Relaxed structures: Im-3m Cr(111) on P-3m1 Tm2O2S(0001)

3 cells of Cr(111) on 4 of Tm2O2S(0001), with [11-2] along [11-20]; the film is strained by +2.5% and +2.5% in the plane and −2.8% along its normal. The learned potential PET-MAD placed the film on the substrate, for up to three pairs of terminations. DFT then relaxed up to 6 Å on each side of the interface, with the rest of the substrate held and the rest of the film rigid, and the same atoms of each slab alone.

The interface (Cr42O24S12Tm24), relaxed in r2SCAN+rVV10:
102
Lattice="7.4109 0 0 -3.7054 6.418 0 0 0 44.8" pbc="T T F"
O -0.001 2.14 7.029
O 3.705 2.14 7.029
O -1.853 5.349 7.029
O 1.852 5.349 7.029
Tm 1.851 1.07 7.65
Tm 5.557 1.07 7.65
Tm -0.002 4.279 7.65
Tm 3.704 4.279 7.65
S -0.001 0.001 9.549
S 3.704 0.001 9.549
S -1.854 3.21 9.549
S 1.852 3.21 9.549
Tm -0.002 2.139 11.438
Tm 3.703 2.139 11.438
Tm -1.855 5.348 11.438
Tm 1.85 5.348 11.438
O 1.853 1.07 12.058
O 5.558 1.07 12.058
O 0 4.279 12.058
O 3.705 4.279 12.058
O 0 2.139 13.732
O 3.705 2.139 13.732
O -1.853 5.348 13.732
O 1.853 5.348 13.732
Tm 1.853 1.07 14.297
Tm 5.558 1.07 14.297
Tm 0 4.279 14.297
Tm 3.705 4.279 14.297
S 0 0 16.132
S 3.705 0 16.132
S -1.853 3.209 16.132
S 1.853 3.209 16.132
Tm 0 2.139 17.968
Tm 3.705 2.139 17.968
Tm -1.853 5.348 17.968
Tm 1.853 5.348 17.968
O 1.853 1.07 18.532
O 5.558 1.07 18.532
O 0 4.279 18.532
O 3.705 4.279 18.532
O 0.005 2.138 20.211
O 3.704 2.143 20.211
O -1.853 5.348 20.217
O 1.85 5.345 20.211
Tm 1.857 1.071 20.78
Tm 5.558 1.069 20.775
Tm -0.001 4.274 20.78
Tm 3.702 4.281 20.78
S -0.007 0.018 22.626
S 1.853 3.208 22.647
S 5.546 3.193 22.626
S 0.02 6.413 22.626
Tm 3.618 1.996 24.499
Tm -0.079 2.284 24.499
Tm -1.854 5.346 24.459
Tm 2.018 5.343 24.501
O 1.662 1.046 24.988
O 3.818 4.122 24.987
O 0.076 4.452 24.988
O 5.558 1.069 25.142
Cr 1.003 0.934 26.875
Cr 4.237 3.608 26.875
Cr 0.307 5.073 26.876
Cr 5.553 1.063 27.298
Cr 1.848 3.206 27.776
Cr -1.857 5.343 27.915
Cr 3.163 1.07 28.543
Cr -0.659 3.134 28.544
Cr 3.039 5.412 28.544
Cr 0.609 1.068 29.42
Cr 4.317 3.201 29.42
Cr 0.616 5.346 29.42
Cr 5.553 1.066 30.231
Cr 1.847 3.205 30.262
Cr -1.858 5.345 30.32
Cr 3.09 1.069 31.099
Cr -0.624 3.198 31.099
Cr 3.077 5.349 31.099
Cr 0.613 1.069 31.952
Cr 4.315 3.205 31.952
Cr 0.614 5.342 31.952
Cr 5.553 1.066 32.808
Cr 1.848 3.205 32.808
Cr -1.858 5.345 32.808
Cr 3.083 1.066 33.636
Cr -0.623 3.205 33.636
Cr 3.083 5.345 33.636
Cr 0.613 1.066 34.464
Cr 4.318 3.205 34.464
Cr 0.613 5.345 34.464
Cr 5.553 1.066 35.292
Cr 1.848 3.205 35.292
Cr -1.858 5.345 35.292
Cr 3.083 1.066 36.12
Cr -0.623 3.205 36.12
Cr 3.083 5.345 36.12
Cr 0.613 1.066 36.948
Cr 4.318 3.205 36.948
Cr 0.613 5.345 36.948
Cr 5.553 1.066 37.776
Cr 1.848 3.205 37.776
Cr -1.858 5.345 37.776

The strained slab of Im-3m Cr(111) alone (Cr42), relaxed in r2SCAN+rVV10:
42
Lattice="7.4109 0 0 -3.7054 6.418 0 0 0 24" pbc="T T F"
Cr 0.613 1.066 6.558
Cr 4.318 3.205 6.558
Cr 0.613 5.344 6.558
Cr 5.553 1.065 7.451
Cr 1.847 3.204 7.451
Cr -1.858 5.344 7.451
Cr 3.083 1.065 8.158
Cr -0.623 3.204 8.158
Cr 3.083 5.344 8.158
Cr 0.612 1.065 9.054
Cr 4.317 3.204 9.054
Cr 0.612 5.343 9.054
Cr 5.552 1.064 9.897
Cr 1.847 3.203 9.897
Cr -1.859 5.343 9.897
Cr 3.082 1.064 10.714
Cr -0.624 3.203 10.714
Cr 3.082 5.343 10.714
Cr 0.612 1.064 11.569
Cr 4.317 3.203 11.569
Cr 0.612 5.342 11.569
Cr 5.552 1.063 12.414
Cr 1.846 3.203 12.414
Cr -1.859 5.342 12.414
Cr 3.082 1.063 13.242
Cr -0.624 3.203 13.242
Cr 3.082 5.342 13.242
Cr 0.611 1.063 14.07
Cr 4.317 3.203 14.07
Cr 0.611 5.342 14.07
Cr 5.552 1.063 14.898
Cr 1.846 3.203 14.898
Cr -1.859 5.342 14.898
Cr 3.082 1.063 15.726
Cr -0.624 3.203 15.726
Cr 3.082 5.342 15.726
Cr 0.611 1.063 16.555
Cr 4.317 3.203 16.555
Cr 0.611 5.342 16.555
Cr 5.552 1.063 17.383
Cr 1.846 3.203 17.383
Cr -1.859 5.342 17.383
